Relaxed structures: I-42d CaGeN2(100) on P3221 SiO2(10-10)

2 cells of CaGeN2(100) on 3 of SiO2(10-10), with [010] along [0001]; the film is strained by +3.5% and −1.0% in the plane and −0.8% along its normal. The learned potential PET-MAD placed the film on the substrate, for up to three pairs of terminations. DFT then relaxed up to 6 Å on each side of the interface, with the rest of the substrate held and the rest of the film rigid, and the same atoms of each slab alone.

The interface (28 Ca, 28 Ge, 56 N, 90 O and 45 Si atoms), relaxed in r2SCAN+rVV10:
247
Lattice="0 5.3827 0 -14.622 0 0 0 0 53.76" pbc="T T F"
O -10.149 4.505 6.928
O -5.275 4.505 6.928
O -0.401 4.505 6.928
Si -9.779 3.753 8.179
Si -4.905 3.753 8.179
Si -0.031 3.753 8.179
O -10.487 2.419 8.721
O -5.613 2.419 8.721
O -0.739 2.419 8.721
O -13.547 4.196 9.275
O -8.673 4.196 9.275
O -3.799 4.196 9.275
O -12.494 1.178 9.865
O -7.62 1.178 9.865
O -2.746 1.178 9.865
Si -11.027 1.794 10.111
Si -6.153 1.794 10.111
Si -1.279 1.794 10.111
Si -13.462 5.38 10.386
Si -8.588 5.38 10.386
Si -3.714 5.38 10.386
O -10.067 0.599 10.617
O -5.193 0.599 10.617
O -0.319 0.599 10.617
O -11.06 2.972 11.213
O -6.186 2.972 11.213
O -1.312 2.972 11.213
O -12.926 4.76 11.77
O -8.052 4.76 11.77
O -3.178 4.76 11.77
Si -12.003 3.579 12.373
Si -7.129 3.579 12.373
Si -2.255 3.579 12.373
O -12.946 2.396 12.937
O -8.072 2.396 12.937
O -3.198 2.396 12.937
O -11.078 4.193 13.538
O -6.204 4.193 13.538
O -1.33 4.193 13.538
O -10.093 1.19 14.106
O -5.219 1.19 14.106
O -0.345 1.19 14.106
Si -13.49 1.794 14.332
Si -8.616 1.794 14.332
Si -3.742 1.794 14.332
Si -11.053 0 14.632
Si -6.179 0 14.632
Si -1.305 0 14.632
O -12.53 0.604 14.858
O -7.656 0.604 14.858
O -2.782 0.604 14.858
O -13.515 2.984 15.427
O -8.641 2.984 15.427
O -3.767 2.984 15.427
O -10.51 4.779 16.024
O -5.636 4.779 16.024
O -0.762 4.779 16.024
Si -14.449 3.588 16.593
Si -9.575 3.588 16.593
Si -4.701 3.588 16.593
O -10.51 2.398 17.161
O -5.636 2.398 17.161
O -0.762 2.398 17.161
O -13.515 4.193 17.759
O -8.641 4.193 17.759
O -3.767 4.193 17.759
O -12.53 1.19 18.327
O -7.656 1.19 18.327
O -2.782 1.19 18.327
Si -11.053 1.794 18.553
Si -6.179 1.794 18.553
Si -1.305 1.794 18.553
Si -13.49 0 18.853
Si -8.616 0 18.853
Si -3.742 0 18.853
O -10.093 0.604 19.079
O -5.219 0.604 19.079
O -0.345 0.604 19.079
O -11.078 2.984 19.648
O -6.204 2.984 19.648
O -1.33 2.984 19.648
O -12.947 4.779 20.245
O -8.073 4.779 20.245
O -3.199 4.779 20.245
Si -12.012 3.588 20.814
Si -7.138 3.588 20.814
Si -2.264 3.588 20.814
O -12.947 2.398 21.382
O -8.073 2.398 21.382
O -3.199 2.398 21.382
O -11.078 4.193 21.98
O -6.204 4.193 21.98
O -1.33 4.193 21.98
O -10.093 1.19 22.548
O -5.219 1.19 22.548
O -0.345 1.19 22.548
Si -13.49 1.794 22.774
Si -8.616 1.794 22.774
Si -3.742 1.794 22.774
Si -11.078 0.021 23.035
Si -1.291 0.018 23.051
Si -6.135 5.346 23.126
O -12.549 0.593 23.27
O -7.613 0.632 23.341
O -2.785 0.571 23.252
O -13.456 2.987 23.882
O -8.76 2.964 23.87
O -3.864 2.799 24.025
O -10.581 4.835 24.443
O -0.492 5 24.371
O -5.575 4.634 24.492
Si -9.771 3.562 24.967
Si -14.376 3.729 24.986
Si -4.692 3.462 25.249
O -1.04 2.847 25.378
O -10.848 2.479 25.539
O -5.597 2.398 26.159
O -8.863 4.079 26.165
O -2.022 0.7 26.278
O -13.95 1.284 26.258
O -3.561 4.006 26.263
O -13.528 4.142 26.341
Si -0.867 1.793 26.572
O -6.805 0.123 26.729
Si -10.712 1.772 26.985
Si -13.214 0.158 27.106
O -11.586 0.383 27.102
O -9.144 1.286 27.069
Si -2.909 5.136 27.218
Si -8.351 5.213 27.16
Si -5.771 1.238 27.321
O -4.294 0.596 27.686
O -0.872 2.345 28.042
O -11.02 2.651 28.302
N -8.697 4.649 28.71
N -2.138 4.844 28.708
N -13.598 0.3 28.807
N -6.579 1.358 28.915
O -4.462 3.113 28.875
Ca -8.959 2.429 29.38
Ca -11.165 4.734 29.427
Ca -2.407 2.407 29.48
Ge -0.526 4.848 29.578
Ge -13.383 1.888 29.869
Ca -4.174 5.049 29.877
Ge -7.482 5.261 29.875
Ge -5.643 2.508 29.997
N -14.224 3.399 30.388
N -6.54 3.923 30.722
N -0.812 0.497 31.105
N -12.126 1.394 31.068
N -8.303 0.781 31.21
N -4.866 1.519 31.315
N -10.187 3.763 31.428
N -2.9 3.77 31.538
Ca -0.534 2.408 32.406
Ge -11.205 2.478 32.368
Ca -13.256 5.103 32.374
Ge -1.99 5.137 32.407
Ge -9.397 5.196 32.392
Ge -3.844 2.495 32.51
Ca -7.687 2.553 32.465
Ca -5.881 5.199 32.571
N -10.255 1.185 33.314
N -2.789 1.185 33.324
N -12.081 3.446 33.74
N -4.712 3.453 33.842
N -8.454 4.335 33.783
N -1.084 4.281 33.782
N -13.951 1.226 34.205
N -6.64 1.226 34.205
Ge -13.036 2.57 35.126
Ca -9.383 2.569 35.127
Ge -5.725 2.57 35.126
Ca -2.072 2.569 35.127
Ca -11.211 5.26 35.125
Ge -7.552 5.261 35.124
Ca -3.9 5.26 35.125
Ge -0.241 5.261 35.124
N -13.952 3.914 36.045
N -6.641 3.914 36.045
N -8.463 0.793 36.474
N -1.152 0.793 36.474
N -12.129 1.653 36.478
N -4.818 1.653 36.478
N -10.295 3.917 36.902
N -2.984 3.917 36.902
Ge -11.208 2.57 37.821
Ca -7.555 2.569 37.822
Ge -3.897 2.57 37.821
Ca -0.244 2.569 37.822
Ca -13.039 5.261 37.824
Ge -9.381 5.261 37.824
Ca -5.728 5.261 37.824
Ge -2.07 5.261 37.824
N -10.297 1.223 38.742
N -2.986 1.223 38.742
N -12.118 3.485 39.172
N -4.807 3.485 39.172
N -8.473 4.345 39.175
N -1.162 4.345 39.175
N -13.951 1.226 39.599
N -6.64 1.226 39.599
Ge -13.036 2.57 40.52
Ca -9.383 2.569 40.521
Ge -5.725 2.57 40.52
Ca -2.072 2.569 40.521
Ca -11.211 5.26 40.519
Ge -7.552 5.261 40.518
Ca -3.9 5.26 40.519
Ge -0.241 5.261 40.518
N -13.952 3.914 41.439
N -6.641 3.914 41.439
N -8.513 0.786 41.817
N -1.202 0.786 41.817
N -12.152 1.657 41.905
N -4.84 1.657 41.905
N -10.19 3.887 42.308
N -2.879 3.887 42.308
Ca -7.758 2.591 43.11
Ca -0.447 2.591 43.11
Ge -11.159 2.572 43.197
Ge -3.848 2.572 43.197
Ge -9.345 5.275 43.237
Ge -2.034 5.275 43.237
Ca -13.218 5.306 43.292
Ca -5.907 5.306 43.292
N -10.241 1.271 44.145
N -2.93 1.271 44.145
N -8.114 4.447 44.4
N -0.803 4.447 44.4
N -11.932 3.592 44.584
N -4.621 3.592 44.584
N -14.104 1.514 45.155
N -6.793 1.514 45.155
Ge -13.302 3.05 45.634
Ge -5.991 3.05 45.634
Ge -7.745 0.002 46.003
Ge -0.434 0.002 46.003
Ca -9.177 2.58 46.045
Ca -1.866 2.58 46.045
Ca -11.371 0.109 46.073
Ca -4.06 0.109 46.073
N -9.274 0.408 46.834
N -1.963 0.408 46.834
N -13.675 4.365 46.76
N -6.364 4.365 46.76

The strained slab of I-42d CaGeN2(100) alone (28 Ca, 28 Ge and 56 N atoms), relaxed in r2SCAN+rVV10:
112
Lattice="0 5.3827 0 -14.622 0 0 0 0 32" pbc="T T F"
N -1.848 4.573 6.95
N -14.071 1.089 7.005
N -6.761 1.089 7.005
N -9.159 4.573 6.95
Ca -8.851 2.326 7.282
Ca -1.54 2.326 7.279
Ca -11.192 4.85 7.924
Ca -3.88 4.85 7.924
Ge -7.697 5.066 7.859
Ge -0.386 5.066 7.859
Ge -13.237 2.104 8.187
Ge -5.926 2.104 8.187
N -13.775 3.767 8.623
N -6.465 3.766 8.624
N -11.962 1.429 9.264
N -4.651 1.429 9.264
N -8.128 0.591 9.453
N -0.817 0.59 9.453
N -10.165 3.756 9.727
N -2.855 3.756 9.727
Ge -11.154 2.489 10.636
Ca -7.838 2.507 10.648
Ge -3.843 2.489 10.635
Ca -0.527 2.507 10.648
Ca -13.225 5.176 10.604
Ge -9.337 5.172 10.636
Ca -5.914 5.176 10.604
Ge -2.026 5.172 10.636
N -10.193 1.182 11.544
N -2.882 1.182 11.544
N -12.117 3.424 11.946
N -4.806 3.424 11.945
N -8.48 4.284 12.033
N -1.169 4.284 12.033
N -13.954 1.188 12.406
N -6.643 1.188 12.406
Ge -13.04 2.533 13.328
Ca -9.387 2.532 13.328
Ge -5.729 2.533 13.328
Ca -2.076 2.532 13.328
Ca -11.215 5.223 13.326
Ge -7.556 5.224 13.325
Ca -3.904 5.223 13.326
Ge -0.245 5.224 13.325
N -13.956 3.877 14.246
N -6.645 3.877 14.246
N -8.466 0.756 14.676
N -1.155 0.756 14.676
N -12.133 1.616 14.679
N -4.822 1.616 14.679
N -10.299 3.88 15.103
N -2.988 3.88 15.103
Ge -11.212 2.532 16.022
Ca -7.559 2.532 16.023
Ge -3.901 2.532 16.022
Ca -0.248 2.532 16.023
Ca -13.043 5.223 16.025
Ge -9.385 5.224 16.025
Ca -5.732 5.223 16.025
Ge -2.074 5.224 16.025
N -10.301 1.185 16.943
N -2.99 1.185 16.943
N -12.122 3.448 17.373
N -4.811 3.448 17.373
N -8.477 4.307 17.376
N -1.166 4.307 17.376
N -13.954 1.188 17.8
N -6.643 1.188 17.8
Ge -13.04 2.533 18.722
Ca -9.387 2.532 18.722
Ge -5.729 2.533 18.722
Ca -2.076 2.532 18.722
Ca -11.215 5.223 18.721
Ge -7.556 5.224 18.719
Ca -3.904 5.223 18.721
Ge -0.245 5.224 18.719
N -13.956 3.877 19.64
N -6.645 3.877 19.64
N -8.516 0.749 20.018
N -1.205 0.749 20.018
N -12.155 1.619 20.106
N -4.844 1.619 20.106
N -10.194 3.85 20.509
N -2.883 3.85 20.509
Ca -7.761 2.554 21.311
Ca -0.45 2.554 21.311
Ge -11.163 2.535 21.398
Ge -3.852 2.535 21.398
Ge -9.349 5.238 21.439
Ge -2.038 5.238 21.439
Ca -13.222 5.269 21.493
Ca -5.911 5.269 21.493
N -10.244 1.234 22.346
N -2.933 1.234 22.346
N -8.118 4.41 22.601
N -0.807 4.41 22.601
N -11.935 3.555 22.785
N -4.625 3.555 22.785
N -14.107 1.477 23.356
N -6.796 1.477 23.356
Ge -13.306 3.013 23.835
Ge -5.995 3.013 23.835
Ca -9.181 2.542 24.246
Ca -1.87 2.542 24.246
Ge -7.749 5.347 24.204
Ge -0.438 5.347 24.204
Ca -11.375 0.072 24.274
Ca -4.064 0.072 24.274
N -9.278 0.371 25.035
N -1.967 0.371 25.035
N -13.679 4.327 24.961
N -6.368 4.327 24.961

The interface (28 Ca, 28 Ge, 56 N, 90 O and 45 Si atoms), relaxed in r2SCAN+rVV10:
247
Lattice="0 5.3827 0 -14.622 0 0 0 0 53.76" pbc="T T F"
O -10.149 4.505 6.641
O -5.275 4.505 6.641
O -0.401 4.505 6.641
Si -9.779 3.753 7.892
Si -4.905 3.753 7.892
Si -0.031 3.753 7.892
O -10.487 2.419 8.434
O -5.613 2.419 8.434
O -0.739 2.419 8.434
O -13.547 4.196 8.988
O -8.673 4.196 8.988
O -3.799 4.196 8.988
O -12.494 1.178 9.578
O -7.62 1.178 9.578
O -2.746 1.178 9.578
Si -11.027 1.794 9.823
Si -6.153 1.794 9.823
Si -1.279 1.794 9.823
Si -13.462 5.38 10.099
Si -8.588 5.38 10.099
Si -3.714 5.38 10.099
O -10.067 0.599 10.33
O -5.193 0.599 10.33
O -0.319 0.599 10.33
O -11.06 2.972 10.926
O -6.186 2.972 10.926
O -1.312 2.972 10.926
O -12.926 4.76 11.483
O -8.052 4.76 11.483
O -3.178 4.76 11.483
Si -12.003 3.579 12.086
Si -7.129 3.579 12.086
Si -2.255 3.579 12.086
O -12.946 2.396 12.65
O -8.072 2.396 12.65
O -3.198 2.396 12.65
O -11.078 4.193 13.251
O -6.204 4.193 13.251
O -1.33 4.193 13.251
O -10.093 1.19 13.819
O -5.219 1.19 13.819
O -0.345 1.19 13.819
Si -13.49 1.794 14.045
Si -8.616 1.794 14.045
Si -3.742 1.794 14.045
Si -11.053 0 14.345
Si -6.179 0 14.345
Si -1.305 0 14.345
O -12.53 0.604 14.571
O -7.656 0.604 14.571
O -2.782 0.604 14.571
O -13.515 2.984 15.139
O -8.641 2.984 15.139
O -3.767 2.984 15.139
O -10.51 4.779 15.737
O -5.636 4.779 15.737
O -0.762 4.779 15.737
Si -14.449 3.588 16.306
Si -9.575 3.588 16.306
Si -4.701 3.588 16.306
O -10.51 2.398 16.874
O -5.636 2.398 16.874
O -0.762 2.398 16.874
O -13.515 4.193 17.472
O -8.641 4.193 17.472
O -3.767 4.193 17.472
O -12.53 1.19 18.04
O -7.656 1.19 18.04
O -2.782 1.19 18.04
Si -11.053 1.794 18.266
Si -6.179 1.794 18.266
Si -1.305 1.794 18.266
Si -13.49 0 18.566
Si -8.616 0 18.566
Si -3.742 0 18.566
O -10.093 0.604 18.792
O -5.219 0.604 18.792
O -0.345 0.604 18.792
O -11.078 2.984 19.36
O -6.204 2.984 19.36
O -1.33 2.984 19.36
O -12.947 4.779 19.958
O -8.073 4.779 19.958
O -3.199 4.779 19.958
Si -12.012 3.588 20.527
Si -7.138 3.588 20.527
Si -2.264 3.588 20.527
O -12.947 2.398 21.095
O -8.073 2.398 21.095
O -3.199 2.398 21.095
O -11.078 4.193 21.693
O -6.204 4.193 21.693
O -1.33 4.193 21.693
O -10.093 1.19 22.261
O -5.219 1.19 22.261
O -0.345 1.19 22.261
Si -13.49 1.794 22.487
Si -8.616 1.794 22.487
Si -3.742 1.794 22.487
Si -11.062 0.008 22.774
Si -1.296 0.003 22.786
Si -6.168 5.375 22.794
O -12.539 0.599 22.984
O -7.642 0.616 23.041
O -2.779 0.597 23.006
O -8.606 3.049 23.492
O -3.786 2.93 23.62
O -13.604 2.918 23.687
O -10.551 4.78 24.163
O -5.577 4.753 24.166
O -0.707 4.851 24.189
Si -9.569 3.6 24.652
Si -4.741 3.508 24.778
Si -14.5 3.626 24.846
O -10.445 2.349 25.145
O -5.815 2.383 25.286
O -1.007 2.608 25.438
O -8.602 4.239 25.761
O -12.614 1.222 26.048
O -3.68 3.938 25.959
O -13.658 4.193 26.132
O -2.962 1.117 26.525
Si -11.161 1.85 26.509
Si -6.219 1.538 26.608
O -5.398 0.161 26.747
O -7.774 1.139 26.826
Si -1.55 1.877 26.753
Si -13.504 0.232 26.959
Si -8.8 5.208 27.027
Si -3.836 5.189 26.983
O -10.245 0.596 27.082
O -0.478 0.7 27.12
O -11.363 2.992 27.583
O -5.67 2.502 27.82
O -1.524 2.783 28.144
N -8.467 4.409 28.482
N -13.075 0.286 28.605
N -3.584 4.886 28.659
N -5.935 1.596 29.01
Ca -12.856 3.245 29.16
Ca -0.634 0.865 29.54
Ge -2.553 3.578 29.524
Ca -6.348 3.843 29.548
Ca -8.27 1.253 29.587
Ge -9.897 3.955 29.598
Ge -11.533 0.5 29.678
Ge -4.411 0.902 29.774
N -10.619 2.196 30.193
N -3.222 2.139 30.406
N -1.597 4.472 30.788
N -5.125 5.336 31.147
N -9.091 4.515 31.178
N -12.207 0.025 31.311
N -14.31 2.239 31.266
N -7.125 2.284 31.442
Ge -0.649 3.565 32.187
Ca -2.381 0.805 32.306
Ge -13.449 0.917 32.321
Ca -9.94 0.902 32.334
Ca -11.445 3.529 32.313
Ca -4.255 3.512 32.339
Ge -6.209 0.92 32.356
Ge -8.032 3.605 32.379
N -14.55 5.009 33.137
N -7.114 4.96 33.271
N -1.657 2.708 33.566
N -12.646 1.864 33.71
N -5.309 1.853 33.697
N -8.977 2.678 33.683
N -10.756 4.974 34.089
N -3.445 4.974 34.089
Ge -11.668 0.938 35.008
Ca -8.015 0.939 35.009
Ge -4.357 0.938 35.008
Ca -0.705 0.939 35.009
Ca -13.499 3.63 35.01
Ge -9.841 3.629 35.01
Ca -6.188 3.63 35.01
Ge -2.53 3.629 35.01
N -10.757 2.285 35.928
N -3.446 2.285 35.928
N -12.579 0.023 36.358
N -5.267 0.023 36.358
N -8.934 4.546 36.361
N -1.623 4.546 36.361
N -14.411 2.282 36.786
N -7.1 2.282 36.786
Ge -13.497 0.938 37.707
Ca -9.844 0.939 37.707
Ge -6.186 0.938 37.707
Ca -2.533 0.939 37.707
Ca -11.671 3.63 37.706
Ge -8.013 3.63 37.705
Ca -4.36 3.63 37.706
Ge -0.702 3.63 37.705
N -14.413 4.977 38.626
N -7.102 4.977 38.626
N -12.589 1.854 39.059
N -5.278 1.854 39.059
N -8.923 2.714 39.055
N -1.612 2.714 39.055
N -10.756 4.974 39.483
N -3.445 4.974 39.483
Ge -11.668 0.938 40.402
Ca -8.015 0.939 40.403
Ge -4.357 0.938 40.402
Ca -0.705 0.939 40.403
Ca -13.499 3.63 40.404
Ge -9.841 3.629 40.404
Ca -6.188 3.63 40.404
Ge -2.53 3.629 40.404
N -10.757 2.285 41.323
N -3.446 2.285 41.323
N -8.918 4.548 41.746
N -1.607 4.548 41.746
N -12.559 0.018 41.785
N -5.248 0.018 41.785
N -14.393 2.283 42.199
N -7.082 2.283 42.199
Ca -9.983 0.89 43.028
Ca -2.672 0.89 43.028
Ge -13.496 0.936 43.132
Ge -6.185 0.936 43.132
Ca -11.576 3.607 43.091
Ge -8.02 3.618 43.097
Ca -4.265 3.607 43.091
Ge -0.709 3.618 43.097
N -14.457 4.985 44.086
N -7.146 4.985 44.086
N -9.113 2.681 44.3
N -1.802 2.681 44.3
N -12.47 1.893 44.375
N -5.159 1.893 44.375
N -10.822 4.912 45.011
N -3.512 4.912 45.011
Ca -8.383 0.91 45.796
Ca -1.072 0.91 45.796
Ge -11.525 1.108 45.768
Ge -4.214 1.108 45.768
Ge -9.729 3.592 45.841
Ge -2.417 3.592 45.841
Ca -13.26 3.813 45.887
Ca -5.949 3.813 45.887
N -13.39 0.719 46.902
N -6.079 0.719 46.902
N -13.898 1.789 47.126
N -6.587 1.789 47.126

The strained slab of I-42d CaGeN2(100) alone (28 Ca, 28 Ge and 56 N atoms), relaxed in r2SCAN+rVV10:
112
Lattice="0 5.3827 0 -14.622 0 0 0 0 32" pbc="T T F"
Ca -5.845 3.95 6.494
N -5.711 1.687 6.729
N -8.182 3.75 6.919
N -13.562 1.693 6.969
N -3.427 5.149 6.994
Ca -7.723 1.32 7.593
Ge -4.449 1.134 7.835
Ca -1.08 1.286 7.847
Ge -12.186 1.365 7.987
Ca -13.676 3.917 7.957
Ge -9.483 3.684 8.063
Ge -2.786 4.061 8.226
N -10.786 2.416 8.502
N -3.179 2.371 8.646
N -1.393 4.713 9.207
N -12.431 0.145 9.347
N -4.942 0.257 9.424
N -14.355 2.421 9.717
N -9.325 4.487 9.665
N -7.215 2.232 9.756
Ca -4.933 3.61 10.476
Ge -6.211 0.943 10.634
Ca -10.017 1.046 10.554
Ca -11.586 3.733 10.587
Ge -13.515 1.026 10.654
Ca -2.782 0.981 10.663
Ge -8.071 3.592 10.699
Ge -0.677 3.694 10.682
N -6.972 4.866 11.5
N -14.379 5.039 11.568
N -12.528 1.904 11.956
N -5.33 1.853 12.018
N -1.593 2.738 11.983
N -8.927 2.681 12.057
N -10.786 4.966 12.415
N -3.475 4.966 12.415
Ge -11.699 0.93 13.334
Ca -8.046 0.931 13.336
Ge -4.388 0.93 13.334
Ca -0.735 0.931 13.336
Ca -13.53 3.622 13.337
Ge -9.872 3.621 13.337
Ca -6.219 3.622 13.337
Ge -2.561 3.621 13.337
N -10.788 2.277 14.255
N -3.477 2.277 14.255
N -12.609 0.015 14.685
N -5.298 0.015 14.685
N -8.964 4.538 14.688
N -1.653 4.538 14.688
N -14.442 2.274 15.113
N -7.131 2.274 15.113
Ge -13.527 0.93 16.034
Ca -9.875 0.931 16.034
Ge -6.216 0.93 16.034
Ca -2.564 0.931 16.034
Ca -11.702 3.622 16.033
Ge -8.043 3.622 16.031
Ca -4.391 3.622 16.033
Ge -0.732 3.622 16.031
N -14.443 4.969 16.952
N -7.132 4.969 16.952
N -12.62 1.847 17.385
N -5.309 1.847 17.385
N -8.954 2.706 17.382
N -1.643 2.706 17.382
N -10.786 4.966 17.81
N -3.475 4.966 17.81
Ge -11.699 0.93 18.729
Ca -8.046 0.931 18.73
Ge -4.388 0.93 18.729
Ca -0.735 0.931 18.73
Ca -13.53 3.622 18.731
Ge -9.872 3.621 18.731
Ca -6.219 3.622 18.731
Ge -2.561 3.621 18.731
N -10.788 2.277 19.649
N -3.477 2.277 19.649
N -12.589 0.01 20.112
N -5.278 0.01 20.112
N -8.948 4.54 20.073
N -1.637 4.54 20.073
N -14.424 2.275 20.526
N -7.113 2.275 20.526
Ca -10.014 0.882 21.355
Ca -2.703 0.882 21.355
Ca -11.607 3.6 21.418
Ge -8.051 3.61 21.424
Ca -4.296 3.6 21.418
Ge -0.74 3.61 21.424
Ge -13.526 0.929 21.459
Ge -6.215 0.929 21.459
N -14.487 4.977 22.413
N -7.176 4.977 22.413
N -9.144 2.673 22.627
N -1.833 2.673 22.627
N -12.501 1.885 22.702
N -5.19 1.885 22.702
N -10.853 4.904 23.337
N -3.542 4.904 23.337
Ca -8.414 0.902 24.123
Ca -1.103 0.902 24.123
Ge -11.556 1.101 24.095
Ge -4.245 1.101 24.095
Ge -9.759 3.584 24.168
Ge -2.448 3.584 24.168
Ca -13.291 3.805 24.214
Ca -5.98 3.805 24.214
N -13.42 0.711 25.229
N -6.109 0.711 25.229
N -13.928 1.781 25.453
N -6.617 1.781 25.453

The interface (28 Ca, 28 Ge, 56 N, 90 O and 45 Si atoms), relaxed in r2SCAN+rVV10:
247
Lattice="0 5.3827 0 -14.622 0 0 0 0 53.76" pbc="T T F"
O -13.638 3.945 7.194
O -8.764 3.945 7.194
O -3.89 3.945 7.194
O -11.87 0.761 7.433
O -6.996 0.761 7.433
O -2.122 0.761 7.433
Si -13.154 5.165 7.984
Si -8.28 5.165 7.984
Si -3.406 5.165 7.984
Si -10.784 1.584 8.202
Si -5.91 1.584 8.202
Si -1.036 1.584 8.202
O -14.216 1.032 8.29
O -9.342 1.032 8.29
O -4.468 1.032 8.29
O -11.064 2.802 9.146
O -6.19 2.802 9.146
O -1.316 2.802 9.146
O -12.652 4.863 9.548
O -7.778 4.863 9.548
O -2.904 4.863 9.548
Si -11.986 3.586 10.243
Si -7.112 3.586 10.243
Si -2.238 3.586 10.243
O -12.996 2.469 10.818
O -8.122 2.469 10.818
O -3.248 2.469 10.818
O -11.05 4.16 11.43
O -6.176 4.16 11.43
O -1.302 4.16 11.43
O -10.09 1.18 11.953
O -5.216 1.18 11.953
O -0.342 1.18 11.953
Si -13.493 1.802 12.198
Si -8.619 1.802 12.198
Si -3.745 1.802 12.198
Si -11.053 0 12.498
Si -6.179 0 12.498
Si -1.305 0 12.498
O -12.53 0.604 12.724
O -7.656 0.604 12.724
O -2.782 0.604 12.724
O -13.515 2.984 13.293
O -8.641 2.984 13.293
O -3.767 2.984 13.293
O -10.51 4.779 13.891
O -5.636 4.779 13.891
O -0.762 4.779 13.891
Si -14.449 3.588 14.459
Si -9.575 3.588 14.459
Si -4.701 3.588 14.459
O -10.51 2.398 15.027
O -5.636 2.398 15.027
O -0.762 2.398 15.027
O -13.515 4.193 15.625
O -8.641 4.193 15.625
O -3.767 4.193 15.625
O -12.53 1.19 16.194
O -7.656 1.19 16.194
O -2.782 1.19 16.194
Si -11.053 1.794 16.419
Si -6.179 1.794 16.419
Si -1.305 1.794 16.419
Si -13.49 0 16.719
Si -8.616 0 16.719
Si -3.742 0 16.719
O -10.093 0.604 16.945
O -5.219 0.604 16.945
O -0.345 0.604 16.945
O -11.078 2.984 17.514
O -6.204 2.984 17.514
O -1.33 2.984 17.514
O -12.947 4.779 18.112
O -8.073 4.779 18.112
O -3.199 4.779 18.112
Si -12.012 3.588 18.68
Si -7.138 3.588 18.68
Si -2.264 3.588 18.68
O -12.947 2.398 19.248
O -8.073 2.398 19.248
O -3.199 2.398 19.248
O -11.078 4.193 19.846
O -6.204 4.193 19.846
O -1.33 4.193 19.846
O -10.093 1.19 20.415
O -5.219 1.19 20.415
O -0.345 1.19 20.415
Si -13.49 1.794 20.64
Si -8.616 1.794 20.64
Si -3.742 1.794 20.64
Si -11.053 0 20.941
Si -6.179 0 20.941
Si -1.305 0 20.941
O -12.53 0.604 21.166
O -7.656 0.604 21.166
O -2.782 0.604 21.166
O -13.515 2.984 21.735
O -8.641 2.984 21.735
O -3.767 2.984 21.735
O -10.506 4.793 22.327
O -5.596 4.766 22.342
O -0.778 4.822 22.338
Si -9.58 3.605 22.892
Si -14.409 3.665 22.859
Si -4.605 3.638 22.976
O -0.758 2.501 23.426
O -10.49 2.431 23.505
O -5.482 2.513 23.779
O -13.325 4.343 23.818
O -8.65 4.242 24.042
O -3.593 4.3 24.084
O -7.453 1.018 24.763
O -12.449 1.298 24.756
Si -1.155 1.848 24.829
O -2.689 1.34 24.871
Si -13.41 0.034 25.017
Si -10.995 1.97 24.977
O -0.317 0.528 25.135
Si -6.031 1.694 25.065
Si -8.623 5.365 25.194
Si -3.471 5.37 25.307
O -9.979 0.796 25.468
O -4.976 0.562 25.561
O -0.845 2.974 25.933
O -10.983 3.263 25.961
O -6.308 2.738 26.323
O -13.198 4.592 26.337
O -8.287 4.579 26.578
O -2.706 4.659 26.617
Si -12.141 3.66 27.119
Si -1.475 3.664 27.226
Si -7.568 3.299 27.259
O -12.644 2.259 27.671
O -8.605 2.167 27.864
O -2.238 2.509 28.175
Ca -4.676 2.716 28.244
N -4.772 0.477 28.506
N -0.427 4.224 28.496
N -11.798 4.673 28.495
N -6.916 3.766 28.755
Ca -9.659 5.299 29.178
Ca -2.707 0.227 29.327
Ge -13.463 5.123 29.297
Ge -0.746 2.71 29.582
Ge -6.023 5.264 29.592
Ca -11.878 2.521 29.684
Ge -7.976 2.53 29.678
N -14.307 1.288 30.027
N -7.369 0.991 30.338
N -9.224 3.337 30.698
N -13.161 4.265 30.949
N -1.637 3.319 30.989
N -5.606 4.274 31.078
N -10.831 0.932 31.165
N -3.462 0.968 31.357
Ge -9.983 2.303 32.143
Ca -5.896 2.278 32.098
Ge -11.843 5.043 32.107
Ca -8.039 4.978 32.141
Ca -0.648 5.081 32.092
Ge -2.59 2.321 32.228
Ca -13.689 2.369 32.252
Ge -4.397 5.021 32.251
N -10.978 3.636 32.992
N -3.564 3.613 33.128
N -12.659 0.586 33.514
N -9.044 1.438 33.504
N -1.597 1.407 33.509
N -5.24 0.565 33.628
N -14.488 3.691 33.951
N -7.177 3.691 33.951
Ca -11.744 2.348 34.873
Ge -8.091 2.347 34.873
Ca -4.433 2.348 34.873
Ge -0.781 2.347 34.873
Ge -13.575 5.039 34.87
Ca -9.917 5.039 34.872
Ge -6.264 5.039 34.87
Ca -2.606 5.039 34.872
N -14.486 1.003 35.791
N -7.175 1.003 35.791
N -8.999 3.264 36.224
N -1.688 3.264 36.224
N -12.665 4.123 36.221
N -5.354 4.123 36.221
N -10.833 1 36.648
N -3.522 1 36.648
Ca -13.573 2.348 37.569
Ge -9.92 2.347 37.567
Ca -6.262 2.348 37.569
Ge -2.609 2.347 37.567
Ge -11.747 5.038 37.57
Ca -8.089 5.039 37.57
Ge -4.436 5.038 37.57
Ca -0.778 5.039 37.57
N -10.831 3.694 38.488
N -3.52 3.694 38.488
N -12.654 0.572 38.921
N -5.343 0.572 38.921
N -9.01 1.432 38.918
N -1.699 1.432 38.918
N -14.488 3.691 39.346
N -7.177 3.691 39.346
Ca -11.744 2.348 40.267
Ge -8.091 2.347 40.267
Ca -4.433 2.348 40.267
Ge -0.781 2.347 40.267
Ge -13.575 5.039 40.264
Ca -9.917 5.039 40.266
Ge -6.264 5.039 40.264
Ca -2.606 5.039 40.266
N -14.486 1.003 41.185
N -7.175 1.003 41.185
N -12.615 4.131 41.563
N -5.304 4.131 41.563
N -8.976 3.26 41.651
N -1.665 3.26 41.651
N -10.938 1.03 42.054
N -3.627 1.03 42.054
Ca -13.37 2.325 42.856
Ge -9.969 2.345 42.943
Ca -6.059 2.325 42.856
Ge -2.658 2.345 42.943
Ge -11.783 5.025 42.984
Ca -7.91 4.993 43.038
Ge -4.472 5.025 42.984
Ca -0.599 4.993 43.038
N -10.887 3.645 43.892
N -3.576 3.645 43.892
N -13.013 0.47 44.146
N -5.702 0.47 44.146
N -9.196 1.324 44.33
N -1.885 1.324 44.33
N -14.335 3.402 44.901
N -7.024 3.402 44.901
Ge -7.826 1.866 45.38
Ge -0.515 1.866 45.38
Ge -13.383 4.915 45.749
Ge -6.072 4.915 45.749
Ca -11.95 2.337 45.791
Ca -4.639 2.337 45.791
Ca -9.756 4.808 45.82
Ca -2.445 4.808 45.82
N -7.453 0.552 46.507
N -0.142 0.552 46.507
N -11.853 4.509 46.58
N -4.542 4.509 46.58
